Relaxed structures from a DFT study of interstitial H at the C core of the basal 30° Shockley partial in SiC (P63mc)

They can include metastable forms and reference structures, such as a clean host or a free molecule. Learned potentials proposed many of the starting structures, and made any amorphous part.

The defect in the dipole's cell (C448HSi448, charge +2, net moment 1 μB), relaxed in r2SCAN:
897
Lattice="19.1785 -20.1684 -0.681 18.2296 20.1684 0.7312 0 0 12.3107" pbc="T T T"
C 20.725 -0.311 0.027
Si 20.822 -2.201 0.142
C 15.39 -0.331 0.081
Si 11.857 0.282 0.102
C 17.269 -17.957 0.183
Si 20.837 -17.333 0.19
C 20.887 -15.442 0.246
C 20.9 -5.352 0.247
Si 19.106 -4.729 0.232
C 19.059 -2.833 0.162
C 24.452 -2.792 0.199
Si 15.486 -2.22 0.191
Si 26.235 -2.169 0.234
C 15.552 -15.434 0.279
Si 19.116 -14.808 0.255
C 19.141 -12.913 0.288
C 24.499 -12.924 0.314
Si 15.588 -12.284 0.321
Si 20.926 -12.29 0.29
C 15.592 -10.403 0.323
C 20.932 -10.398 0.302
Si 17.37 -9.77 0.301
Si 22.714 -9.765 0.324
C 17.361 -7.878 0.285
C 22.707 -7.861 0.319
Si 15.581 -7.259 0.299
Si 20.918 -7.245 0.286
C 15.561 -5.374 0.272
Si 13.779 -4.752 0.311
Si 24.477 -4.703 0.284
C 13.734 -2.859 0.269
C 13.806 -12.903 0.362
C 10.257 -10.392 0.428
C 26.287 -10.404 0.384
Si 12.037 -9.771 0.375
Si 28.071 -9.774 0.449
C 12.033 -7.891 0.357
Si 10.254 -7.279 0.417
Si 26.284 -7.223 0.392
C 10.251 -5.405 0.427
C 26.282 -5.305 0.36
Si 10.239 -2.337 0.446
C 28.067 -7.857 0.473
Si 8.475 -4.787 0.507
Si 29.892 -4.71 0.533
C 10.256 -0.505 0.459
C 31.668 -5.348 0.588
C 8.477 -2.914 0.563
C 29.925 -2.796 0.585
C 3.222 -2.843 0.663
Si 5.005 -2.22 0.651
Si 31.747 -2.199 0.673
C 5.088 -0.326 0.743
Si 8.636 0.272 0.75
C 31.843 -0.297 0.813
Si 3.333 0.312 0.77
Si 35.421 0.322 0.827
Si 30.128 0.376 0.867
C 3.426 2.202 0.871
Si 7.039 2.801 0.947
C 8.825 2.139 1.012
C 30.208 2.246 1.012
Si 33.747 2.85 0.95
C 7.083 4.694 0.999
Si 5.3 5.341 0.964
Si 7.111 7.858 1.04
Si 28.5 2.946 1.146
Si 10.696 5.294 1.123
Si 32.024 5.381 1.063
C 10.689 7.21 1.123
C 28.478 4.794 1.166
Si 26.705 5.423 1.249
C 26.709 7.293 1.237
Si 12.472 7.851 1.205
Si 28.486 7.91 1.174
C 12.464 9.754 1.214
Si 24.925 10.403 1.23
C 24.928 12.281 1.225
Si 12.472 12.919 1.243
C 24.999 2.267 1.335
C 12.498 4.683 1.257
C 23.183 4.757 1.331
Si 16.076 5.35 1.328
Si 21.399 5.379 1.349
C 16.053 7.247 1.283
C 21.384 7.267 1.313
Si 17.827 7.878 1.305
Si 23.151 7.901 1.289
C 17.817 9.766 1.292
C 23.149 9.777 1.268
Si 14.248 10.388 1.26
Si 19.595 10.401 1.293
C 14.251 12.292 1.278
C 19.602 12.294 1.3
Si 17.827 12.915 1.306
Si 23.158 12.912 1.271
C 17.85 14.806 1.335
C 23.175 14.794 1.301
Si 16.081 15.436 1.332
Si 21.411 15.433 1.336
C 14.344 2.188 1.424
C 19.71 2.216 1.436
Si 12.521 2.786 1.354
Si 17.916 2.838 1.431
Si 23.21 2.878 1.387
C 17.867 4.726 1.361
C 16.128 17.334 1.39
Si 17.922 17.963 1.41
Si 19.808 0.322 1.544
Si 25.093 0.394 1.487
C 17.997 19.859 1.489
C 18.064 -0.322 1.576
C 23.383 -0.294 1.555
Si 14.476 0.297 1.609
C 19.929 -17.959 1.714
Si 18.17 -17.327 1.731
C 16.397 -2.847 1.73
C 21.741 -2.819 1.702
Si 18.151 -2.211 1.687
Si 23.509 -2.188 1.704
C 12.715 -0.36 1.714
C 18.214 -15.439 1.788
Si 16.45 -14.801 1.818
Si 21.791 -14.813 1.795
C 21.817 -12.914 1.827
Si 18.254 -12.288 1.832
C 18.26 -10.401 1.838
Si 20.039 -9.768 1.838
C 14.698 -7.886 1.847
C 20.031 -7.871 1.826
Si 18.248 -7.253 1.817
C 18.228 -5.364 1.782
C 23.584 -5.334 1.823
Si 16.442 -4.74 1.793
Si 21.783 -4.72 1.78
C 27.192 -2.741 1.838
Si 12.842 -2.245 1.817
C 16.471 -12.912 1.851
Si 12.925 -12.273 1.911
Si 23.605 -12.294 1.85
C 12.927 -10.4 1.905
C 23.609 -10.396 1.869
Si 14.705 -9.772 1.866
Si 25.393 -9.765 1.914
C 25.388 -7.85 1.921
Si 12.919 -7.272 1.884
Si 23.597 -7.236 1.862
C 12.905 -5.393 1.869
Si 27.185 -4.681 1.91
Si 9.364 -9.771 1.975
C 9.362 -7.899 1.962
Si 7.588 -7.277 2.026
Si 28.966 -7.233 2.03
C 28.972 -5.319 2.043
Si 11.126 -4.785 1.962
C 11.1 -2.892 1.996
C 7.594 -5.405 2.052
Si 5.834 -4.751 2.11
Si 32.58 -4.726 2.149
Si 7.644 -2.256 2.139
Si 29.017 -2.187 2.116
C 5.864 -2.86 2.172
C 32.623 -2.823 2.21
Si 2.348 -2.208 2.212
Si 34.429 -2.203 2.253
C 7.744 -0.361 2.261
C 2.42 -0.313 2.287
C 29.15 -0.273 2.349
C 34.505 -0.306 2.348
Si 0.667 0.319 2.308
Si 5.987 0.294 2.304
Si 32.756 0.335 2.376
Si 4.337 2.825 2.432
C 6.111 2.183 2.451
C 32.842 2.22 2.483
C 4.389 4.717 2.487
Si 9.776 2.733 2.629
Si 31.106 2.875 2.556
C 9.791 4.65 2.63
C 31.124 4.752 2.607
Si 7.999 5.311 2.562
C 8.007 7.223 2.585
C 27.592 2.336 2.71
Si 29.371 5.418 2.691
C 29.374 7.288 2.701
Si 9.793 7.846 2.652
C 9.787 9.755 2.678
Si 11.569 10.389 2.743
Si 27.604 0.541 2.758
C 25.824 4.793 2.81
Si 13.396 5.329 2.798
C 13.376 7.231 2.759
C 24.043 7.284 2.826
Si 15.154 7.866 2.81
Si 20.491 7.888 2.849
Si 25.815 7.909 2.782
C 15.143 9.76 2.805
C 20.485 9.772 2.831
C 25.815 9.777 2.761
Si 16.925 10.395 2.828
Si 22.26 10.406 2.812
C 11.568 12.301 2.767
C 16.93 12.292 2.84
C 22.267 12.292 2.812
Si 15.152 12.914 2.827
Si 20.494 12.916 2.839
C 11.605 2.131 2.892
C 22.359 2.231 2.944
Si 25.819 2.937 2.853
C 15.193 4.714 2.868
C 20.529 4.737 2.899
Si 18.743 5.364 2.893
Si 24.045 5.406 2.855
C 18.722 7.256 2.852
C 15.174 14.809 2.855
C 20.515 14.803 2.868
Si 18.749 15.436 2.884
C 18.792 17.331 2.939
C 17.044 2.206 2.98
Si 15.241 2.825 2.95
Si 20.572 2.851 2.962
C 15.425 -0.336 3.137
C 20.711 -0.312 3.1
C 26.039 -0.267 3.084
Si 17.162 0.311 3.095
Si 22.448 0.339 3.067
C 19.057 -2.834 3.24
Si 20.817 -2.202 3.22
C 17.266 -17.956 3.258
Si 20.833 -17.33 3.268
C 20.885 -15.44 3.323
Si 19.114 -14.807 3.333
C 15.57 -5.38 3.348
C 20.899 -5.354 3.324
Si 19.105 -4.731 3.31
C 13.759 -2.875 3.336
C 24.444 -2.794 3.279
Si 15.503 -2.225 3.261
Si 26.225 -2.167 3.319
Si 11.793 0.247 3.285
C 15.551 -15.433 3.355
C 13.805 -12.903 3.438
C 19.14 -12.912 3.366
C 24.498 -12.923 3.391
Si 15.588 -12.285 3.398
Si 20.925 -12.289 3.367
C 15.593 -10.405 3.399
C 20.932 -10.398 3.38
Si 17.371 -9.772 3.378
Si 22.713 -9.766 3.402
C 12.034 -7.898 3.434
C 17.365 -7.88 3.362
C 22.706 -7.862 3.397
Si 15.586 -7.263 3.377
Si 20.918 -7.247 3.364
C 26.28 -5.307 3.441
Si 13.79 -4.765 3.386
Si 24.474 -4.704 3.364
C 10.256 -10.392 3.505
C 26.287 -10.404 3.462
Si 12.037 -9.775 3.452
Si 28.071 -9.773 3.527
Si 10.251 -7.295 3.49
Si 26.283 -7.224 3.471
C 10.246 -5.431 3.501
C 28.067 -7.856 3.551
Si 8.476 -4.795 3.589
Si 29.889 -4.703 3.613
Si 10.234 -2.329 3.606
C 31.667 -5.345 3.665
C 8.474 -2.921 3.653
C 3.212 -2.845 3.738
C 29.919 -2.787 3.666
Si 4.989 -2.22 3.726
Si 31.74 -2.194 3.752
C 5.055 -0.326 3.808
Si 3.313 0.314 3.839
C 31.828 -0.292 3.893
Si 8.581 0.26 3.863
Si 35.418 0.323 3.9
C 3.419 2.204 3.948
Si 30.101 0.38 3.987
Si 7.031 2.803 4.027
Si 33.745 2.851 4.027
Si 5.298 5.343 4.043
C 8.808 2.138 4.093
C 30.196 2.253 4.093
C 7.08 4.696 4.077
Si 32.023 5.382 4.141
Si 7.111 7.858 4.119
C 10.216 -0.512 4.152
Si 28.479 2.951 4.248
C 28.479 4.805 4.242
Si 10.701 5.297 4.198
C 10.691 7.213 4.2
C 12.505 4.688 4.327
Si 26.705 5.427 4.329
C 26.707 7.296 4.314
Si 12.473 7.852 4.281
Si 28.485 7.91 4.25
C 12.465 9.755 4.291
C 23.148 9.777 4.346
Si 14.248 10.389 4.337
Si 24.924 10.402 4.308
C 24.927 12.28 4.303
Si 12.471 12.921 4.321
Si 23.157 12.91 4.348
C 24.988 2.26 4.413
Si 12.539 2.794 4.419
C 17.867 4.726 4.439
C 23.18 4.756 4.409
Si 16.077 5.35 4.406
Si 21.398 5.379 4.427
C 16.053 7.247 4.361
C 21.383 7.267 4.391
Si 17.827 7.878 4.383
Si 23.15 7.902 4.367
C 17.817 9.767 4.37
Si 19.595 10.401 4.371
C 14.251 12.293 4.356
C 19.602 12.293 4.377
Si 17.826 12.915 4.384
C 17.85 14.806 4.413
C 23.17 14.791 4.376
Si 16.08 15.437 4.409
Si 21.407 15.431 4.412
C 14.362 2.19 4.493
C 19.71 2.216 4.516
Si 17.917 2.838 4.51
Si 23.209 2.875 4.465
C 16.126 17.334 4.465
Si 17.92 17.963 4.487
C 23.349 -0.294 4.617
Si 19.805 0.321 4.625
Si 25.068 0.374 4.568
C 17.994 19.86 4.563
C 12.854 -0.372 4.736
C 18.06 -0.321 4.659
Si 14.545 0.295 4.658
C 19.927 -17.959 4.792
Si 18.168 -17.327 4.808
C 16.397 -2.846 4.811
C 21.733 -2.823 4.78
Si 18.151 -2.211 4.768
Si 23.496 -2.185 4.78
C 18.213 -15.439 4.865
Si 16.449 -14.801 4.895
Si 21.789 -14.81 4.873
C 16.469 -12.911 4.929
C 21.816 -12.913 4.905
Si 18.253 -12.288 4.91
Si 23.606 -12.295 4.929
C 18.26 -10.401 4.917
C 23.609 -10.397 4.948
Si 14.709 -9.777 4.944
Si 20.039 -9.769 4.916
C 14.708 -7.896 4.925
C 20.032 -7.872 4.904
Si 18.248 -7.254 4.896
Si 23.596 -7.237 4.94
C 12.932 -5.425 4.944
C 18.228 -5.365 4.861
C 23.582 -5.338 4.9
Si 16.442 -4.74 4.872
Si 21.78 -4.722 4.858
C 27.191 -2.739 4.913
Si 12.88 -2.266 4.878
Si 12.926 -12.27 4.989
C 12.929 -10.398 4.983
Si 25.393 -9.765 4.992
C 9.362 -7.899 5.043
C 25.387 -7.85 4.999
Si 12.932 -7.289 4.961
Si 11.156 -4.845 5.02
Si 27.186 -4.675 4.988
C 11.173 -3.016 5.023
Si 9.364 -9.773 5.055
Si 7.587 -7.278 5.104
Si 28.966 -7.232 5.107
C 7.588 -5.407 5.129
C 28.972 -5.319 5.121
Si 5.826 -4.756 5.186
Si 32.582 -4.725 5.226
C 5.839 -2.87 5.245
Si 7.6 -2.253 5.205
Si 29.015 -2.159 5.207
C 32.627 -2.823 5.283
Si 2.346 -2.208 5.291
Si 34.431 -2.203 5.329
C 7.606 -0.36 5.31
C 2.418 -0.313 5.368
C 34.513 -0.305 5.421
Si 0.665 0.319 5.386
Si 5.918 0.302 5.375
Si 32.767 0.336 5.449
C 29.141 -0.257 5.473
C 6.096 2.188 5.528
Si 4.329 2.832 5.51
C 32.844 2.223 5.557
Si 31.104 2.876 5.633
C 4.386 4.721 5.565
Si 8.003 5.309 5.637
Si 9.8 2.737 5.689
C 9.798 4.652 5.703
C 31.125 4.755 5.684
C 8.008 7.222 5.662
Si 9.793 7.847 5.73
C 27.585 2.376 5.782
Si 29.374 5.429 5.764
C 13.376 7.232 5.836
C 29.376 7.297 5.777
C 9.787 9.755 5.755
C 25.814 9.778 5.839
Si 11.57 10.39 5.82
C 11.569 12.301 5.845
C 10.247 -0.52 5.91
C 11.643 2.154 5.949
Si 25.829 2.94 5.917
C 15.193 4.714 5.947
C 25.819 4.801 5.887
Si 13.396 5.329 5.876
Si 24.045 5.408 5.932
C 18.721 7.256 5.93
C 24.04 7.286 5.904
Si 15.154 7.866 5.887
Si 20.491 7.888 5.927
Si 25.814 7.91 5.859
C 15.143 9.76 5.883
C 20.485 9.772 5.909
Si 16.925 10.395 5.906
Si 22.26 10.405 5.89
C 16.93 12.292 5.918
C 22.267 12.292 5.891
Si 15.152 12.914 5.904
Si 20.494 12.916 5.917
C 15.175 14.809 5.932
C 20.514 14.802 5.947
C 22.36 2.23 6.025
Si 15.242 2.825 6.028
Si 20.574 2.851 6.042
C 20.529 4.737 5.978
Si 18.743 5.363 5.971
Si 18.748 15.436 5.962
C 18.79 17.331 6.017
C 25.946 -0.286 6.089
Si 22.448 0.337 6.143
Si 27.581 0.559 6.139
C 17.044 2.207 6.06
C 15.42 -0.332 6.231
C 20.71 -0.313 6.184
Si 11.88 0.264 6.179
Si 17.16 0.312 6.186
C 17.267 -17.957 6.336
Si 20.832 -17.331 6.346
C 19.055 -2.835 6.321
Si 15.502 -2.221 6.345
Si 20.815 -2.203 6.3
C 15.551 -15.433 6.433
C 20.884 -15.441 6.401
Si 19.114 -14.807 6.411
C 19.139 -12.913 6.444
Si 20.925 -12.29 6.446
C 17.365 -7.88 6.441
Si 20.918 -7.247 6.442
C 15.569 -5.378 6.427
C 20.898 -5.354 6.403
Si 19.105 -4.731 6.389
Si 24.47 -4.705 6.44
C 13.758 -2.87 6.422
C 24.431 -2.802 6.354
Si 26.203 -2.151 6.373
C 13.805 -12.902 6.517
C 24.501 -12.927 6.469
Si 15.587 -12.285 6.477
C 15.593 -10.404 6.48
C 20.931 -10.398 6.458
C 26.288 -10.404 6.54
Si 12.038 -9.773 6.531
Si 17.371 -9.772 6.457
Si 22.713 -9.766 6.48
C 12.034 -7.896 6.512
C 22.706 -7.862 6.476
Si 15.586 -7.262 6.454
Si 26.284 -7.221 6.549
C 26.279 -5.303 6.518
Si 13.789 -4.761 6.464
Si 10.255 -2.329 6.489
C 10.257 -10.391 6.585
Si 28.071 -9.773 6.604
C 28.067 -7.856 6.628
Si 10.252 -7.291 6.572
C 10.248 -5.426 6.574
C 31.671 -5.348 6.743
Si 8.479 -4.787 6.654
Si 29.895 -4.705 6.688
C 8.487 -2.909 6.694
C 29.935 -2.798 6.739
C 3.211 -2.845 6.818
Si 4.988 -2.221 6.805
Si 31.754 -2.194 6.828
Si 8.657 0.243 6.755
C 5.047 -0.327 6.9
Si 3.309 0.314 6.928
C 31.874 -0.295 6.967
Si 35.42 0.323 6.979
Si 30.149 0.355 7.037
C 3.418 2.204 7.027
C 8.849 2.111 7.148
Si 7.049 2.786 7.095
Si 33.745 2.85 7.104
Si 5.303 5.337 7.119
C 30.202 2.247 7.167
C 7.09 4.684 7.151
Si 32.022 5.382 7.218
Si 7.112 7.857 7.196
Si 28.486 2.984 7.296
C 28.49 4.83 7.319
Si 10.7 5.298 7.276
C 10.691 7.213 7.278
Si 28.487 7.91 7.33
C 12.503 4.692 7.407
Si 26.709 5.43 7.402
C 16.053 7.247 7.439
C 26.708 7.3 7.392
Si 12.473 7.852 7.359
Si 23.15 7.902 7.445
C 12.465 9.754 7.369
C 17.818 9.766 7.448
C 23.149 9.777 7.425
Si 14.249 10.389 7.415
Si 19.595 10.401 7.449
Si 24.925 10.402 7.386
C 14.252 12.292 7.433
C 24.927 12.28 7.382
Si 12.473 12.92 7.398
Si 23.156 12.91 7.427
C 25.001 2.255 7.489
Si 12.537 2.799 7.494
Si 23.219 2.872 7.542
C 17.867 4.726 7.518
C 23.183 4.754 7.487
Si 16.076 5.35 7.484
Si 21.4 5.377 7.505
C 21.384 7.266 7.469
Si 17.827 7.878 7.461
C 19.602 12.293 7.456
Si 17.827 12.915 7.462
C 17.85 14.806 7.491
C 23.17 14.79 7.457
Si 16.081 15.437 7.487
Si 21.407 15.431 7.491
C 16.126 17.335 7.543
Si 25.07 0.361 7.627
C 14.353 2.192 7.572
C 19.71 2.216 7.595
Si 17.917 2.838 7.589
Si 17.921 17.963 7.566
C 17.995 19.859 7.644
C 18.064 -0.321 7.743
C 23.352 -0.298 7.711
Si 14.483 0.299 7.732
Si 19.808 0.322 7.708
Si 18.151 -2.21 7.849
C 12.725 -0.354 7.79
C 19.928 -17.96 7.871
Si 18.169 -17.328 7.887
C 18.214 -15.44 7.943
Si 21.792 -14.814 7.95
C 18.227 -5.364 7.94
Si 21.781 -4.722 7.937
C 16.396 -2.845 7.892
C 21.733 -2.823 7.86
Si 12.843 -2.241 7.944
Si 23.499 -2.188 7.859
Si 16.449 -14.802 7.973
C 16.47 -12.912 8.007
C 21.818 -12.916 7.982
Si 18.253 -12.288 7.988
Si 23.606 -12.296 8.005
C 18.26 -10.401 7.995
C 23.609 -10.397 8.025
Si 14.705 -9.77 8.022
Si 20.039 -9.768 7.995
C 14.698 -7.884 8.002
C 20.031 -7.871 7.983
Si 12.918 -7.269 8.038
Si 18.248 -7.253 7.974
Si 23.597 -7.236 8.019
C 12.905 -5.389 8.02
C 23.582 -5.336 7.981
Si 16.441 -4.739 7.95
C 27.206 -2.72 7.981
Si 12.926 -12.269 8.068
C 12.928 -10.397 8.062
Si 9.364 -9.771 8.134
Si 25.393 -9.765 8.069
C 9.363 -7.897 8.122
C 25.388 -7.85 8.077
Si 11.127 -4.777 8.085
Si 27.191 -4.666 8.061
C 11.096 -2.88 8.07
Si 7.588 -7.274 8.18
Si 28.966 -7.232 8.184
C 7.595 -5.402 8.202
C 28.975 -5.319 8.197
Si 5.835 -4.751 8.26
Si 32.583 -4.727 8.304
C 5.865 -2.86 8.316
Si 7.645 -2.256 8.266
Si 29.051 -2.169 8.279
C 7.754 -0.363 8.326
C 32.63 -2.825 8.365
Si 2.348 -2.208 8.371
Si 34.434 -2.203 8.409
Si 5.995 0.29 8.421
C 2.419 -0.313 8.453
C 34.521 -0.307 8.506
Si 0.666 0.319 8.469
Si 32.776 0.332 8.532
Si 27.646 0.555 8.516
C 29.279 -0.293 8.574
C 6.118 2.178 8.6
C 32.848 2.22 8.636
Si 4.341 2.823 8.583
C 4.392 4.715 8.641
Si 31.108 2.873 8.703
Si 8.003 5.308 8.714
C 8.008 7.221 8.739
Si 9.793 2.731 8.768
C 9.795 4.648 8.779
C 31.126 4.753 8.763
Si 29.376 5.428 8.846
Si 9.793 7.846 8.807
C 9.787 9.755 8.833
C 27.625 2.373 8.862
C 13.375 7.232 8.915
C 29.376 7.297 8.861
Si 25.816 7.91 8.937
C 25.816 9.778 8.918
Si 11.57 10.389 8.898
C 11.569 12.3 8.922
C 11.631 2.159 9.027
Si 25.854 2.932 8.988
C 15.192 4.714 9.024
C 25.829 4.795 8.961
Si 13.395 5.33 8.954
Si 18.743 5.363 9.05
Si 24.051 5.405 9.007
C 18.722 7.256 9.008
C 24.044 7.284 8.981
Si 15.154 7.866 8.966
Si 20.491 7.888 9.005
C 15.144 9.76 8.96
C 20.485 9.772 8.987
Si 16.925 10.394 8.984
Si 22.26 10.406 8.968
C 16.931 12.292 8.996
C 22.267 12.292 8.969
Si 15.153 12.913 8.982
Si 20.494 12.916 8.996
C 15.177 14.808 9.011
C 20.515 14.803 9.026
Si 18.748 15.436 9.04
C 17.04 2.206 9.137
C 22.363 2.23 9.103
Si 15.238 2.824 9.106
Si 20.574 2.851 9.119
C 20.529 4.736 9.056
C 18.792 17.331 9.096
C 26.078 -0.245 9.198
Si 22.455 0.34 9.226
C 15.395 -0.331 9.294
C 20.716 -0.312 9.27
Si 11.839 0.281 9.307
Si 17.145 0.311 9.255
C 17.269 -17.958 9.416
Si 20.838 -17.334 9.423
C 19.056 -2.833 9.401
C 24.453 -2.788 9.428
Si 15.487 -2.22 9.417
Si 20.818 -2.202 9.379
C 15.552 -15.434 9.512
C 20.887 -15.443 9.478
Si 19.116 -14.809 9.488
C 19.141 -12.914 9.521
C 24.499 -12.925 9.546
Si 20.926 -12.29 9.523
C 20.932 -10.398 9.536
Si 17.37 -9.77 9.535
C 17.361 -7.878 9.518
Si 15.581 -7.258 9.532
Si 20.918 -7.246 9.521
C 15.561 -5.373 9.504
C 20.898 -5.353 9.482
Si 13.779 -4.752 9.54
Si 19.104 -4.729 9.468
Si 24.479 -4.698 9.515
C 13.734 -2.859 9.49
Si 26.237 -2.135 9.45
C 13.806 -12.903 9.596
Si 15.587 -12.284 9.555
C 15.592 -10.402 9.556
C 26.288 -10.405 9.617
Si 12.037 -9.77 9.608
Si 22.714 -9.766 9.558
C 12.033 -7.89 9.589
C 22.706 -7.862 9.554
Si 10.255 -7.277 9.645
Si 26.285 -7.221 9.624
C 10.252 -5.403 9.648
C 26.283 -5.301 9.592
C 10.257 -10.39 9.664
Si 28.071 -9.774 9.682
C 28.067 -7.857 9.705
Si 8.476 -4.785 9.737
Si 10.235 -2.331 9.659
C 31.672 -5.352 9.821
Si 29.896 -4.713 9.767
C 8.476 -2.913 9.787
C 29.938 -2.81 9.824
C 10.243 -0.49 9.778
C 3.223 -2.842 9.893
Si 5.007 -2.221 9.879
Si 31.756 -2.196 9.91
Si 8.598 0.27 9.912
C 5.1 -0.327 9.962
Si 3.338 0.311 9.997
C 31.877 -0.297 10.061
Si 35.423 0.321 10.061
Si 30.153 0.36 10.095
C 3.429 2.201 10.103
C 8.823 2.135 10.231
C 30.219 2.241 10.248
Si 7.041 2.8 10.176
Si 33.747 2.849 10.182
C 7.084 4.694 10.229
Si 5.301 5.341 10.197
Si 32.024 5.382 10.296
Si 7.111 7.857 10.273
Si 28.507 2.95 10.36
C 28.488 4.804 10.402
Si 10.698 5.295 10.353
C 10.69 7.211 10.355
Si 12.472 7.85 10.438
Si 28.487 7.911 10.409
C 12.464 9.753 10.447
C 12.502 4.689 10.486
Si 26.711 5.423 10.478
C 16.052 7.246 10.517
C 21.385 7.266 10.546
C 26.71 7.295 10.47
Si 17.826 7.877 10.539
Si 23.152 7.901 10.521
C 17.817 9.766 10.526
C 23.15 9.777 10.502
Si 14.248 10.388 10.493
Si 19.595 10.401 10.527
Si 24.925 10.404 10.463
C 14.252 12.291 10.511
C 19.602 12.293 10.534
C 24.929 12.283 10.458
Si 12.474 12.917 10.476
Si 17.827 12.915 10.54
Si 23.158 12.912 10.504
C 23.175 14.794 10.532
C 25.006 2.27 10.562
Si 12.534 2.797 10.576
Si 23.218 2.876 10.616
C 17.866 4.725 10.596
C 23.185 4.756 10.563
Si 16.074 5.349 10.562
Si 21.401 5.378 10.582
C 17.851 14.805 10.57
Si 16.081 15.436 10.565
Si 21.411 15.433 10.568
C 16.128 17.334 10.623
Si 17.923 17.963 10.645
Si 25.116 0.396 10.68
C 14.353 2.192 10.652
C 19.708 2.215 10.672
Si 17.913 2.836 10.666
C 17.998 19.858 10.725
C 18.049 -0.32 10.818
C 23.397 -0.292 10.787
Si 14.501 0.298 10.822
Si 19.802 0.322 10.784
C 19.932 -17.961 10.948
C 21.745 -2.818 10.936
Si 18.144 -2.209 10.924
Si 23.515 -2.186 10.933
H 10.392 -0.431 10.876
C 12.777 -0.35 10.893
Si 18.171 -17.329 10.964
C 18.215 -15.44 11.021
Si 21.792 -14.814 11.028
C 18.223 -5.362 11.017
Si 16.435 -4.736 11.028
Si 21.785 -4.719 11.013
C 16.384 -2.841 10.967
Si 12.848 -2.241 11.035
Si 16.451 -14.802 11.051
C 16.47 -12.912 11.085
C 21.817 -12.915 11.06
Si 12.925 -12.271 11.146
Si 18.254 -12.288 11.065
Si 23.606 -12.295 11.083
C 12.927 -10.397 11.139
C 18.259 -10.401 11.072
C 23.609 -10.396 11.103
Si 14.705 -9.772 11.099
Si 20.039 -9.768 11.072
Si 25.393 -9.765 11.146
C 14.7 -7.887 11.08
C 20.03 -7.871 11.06
Si 12.923 -7.273 11.117
Si 18.245 -7.252 11.051
Si 23.598 -7.235 11.095
C 12.913 -5.399 11.1
C 23.586 -5.333 11.055
Si 27.188 -4.675 11.138
C 27.199 -2.734 11.064
Si 9.366 -9.766 11.21
C 9.366 -7.888 11.197
C 25.389 -7.849 11.153
Si 11.138 -4.795 11.179
C 11.12 -2.933 11.184
Si 7.589 -7.274 11.258
Si 28.966 -7.235 11.262
C 7.594 -5.402 11.283
C 28.973 -5.323 11.276
Si 5.834 -4.75 11.341
Si 29.028 -2.187 11.342
Si 32.583 -4.728 11.382
C 5.863 -2.861 11.401
C 32.63 -2.827 11.445
Si 2.356 -2.208 11.447
Si 7.637 -2.249 11.36
Si 34.434 -2.204 11.488
C 7.728 -0.354 11.464
C 2.436 -0.313 11.524
Si 0.676 0.318 11.544
Si 5.987 0.296 11.53
C 29.18 -0.278 11.583
C 34.519 -0.308 11.587
Si 32.776 0.333 11.608
C 6.114 2.185 11.682
C 32.851 2.219 11.718
Si 4.34 2.826 11.663
C 4.39 4.717 11.719
Si 31.115 2.875 11.779
C 31.127 4.752 11.842
Si 8 5.309 11.792
C 8.007 7.222 11.818
Si 27.62 0.54 11.899
C 27.603 2.336 11.93
Si 9.785 2.733 11.85
C 9.792 4.649 11.859
Si 29.375 5.42 11.922
C 29.375 7.29 11.938
Si 9.792 7.846 11.885
C 9.787 9.754 11.911
C 25.828 4.792 12.041
Si 13.392 5.325 12.035
C 13.374 7.229 11.994
Si 15.153 7.865 12.044
Si 25.817 7.91 12.014
C 15.143 9.759 12.038
C 25.817 9.78 11.995
Si 11.569 10.388 11.976
Si 22.261 10.406 12.045
C 11.569 12.3 12
C 22.268 12.293 12.046
C 11.626 2.155 12.11
Si 25.829 2.937 12.073
C 15.19 4.713 12.104
C 20.531 4.737 12.132
Si 18.744 5.363 12.126
Si 24.048 5.406 12.085
C 18.722 7.256 12.085
C 24.045 7.284 12.059
Si 20.492 7.888 12.082
C 20.486 9.772 12.065
Si 16.924 10.394 12.062
C 16.93 12.291 12.074
Si 15.153 12.913 12.06
Si 20.495 12.917 12.072
C 15.176 14.807 12.089
C 20.517 14.804 12.102
Si 18.75 15.437 12.117
C 17.036 2.206 12.217
C 22.366 2.231 12.177
Si 15.233 2.823 12.187
Si 20.575 2.851 12.194
C 18.796 17.332 12.174
C 26.068 -0.263 12.322
Si 17.142 0.311 12.342
Si 22.467 0.341 12.298
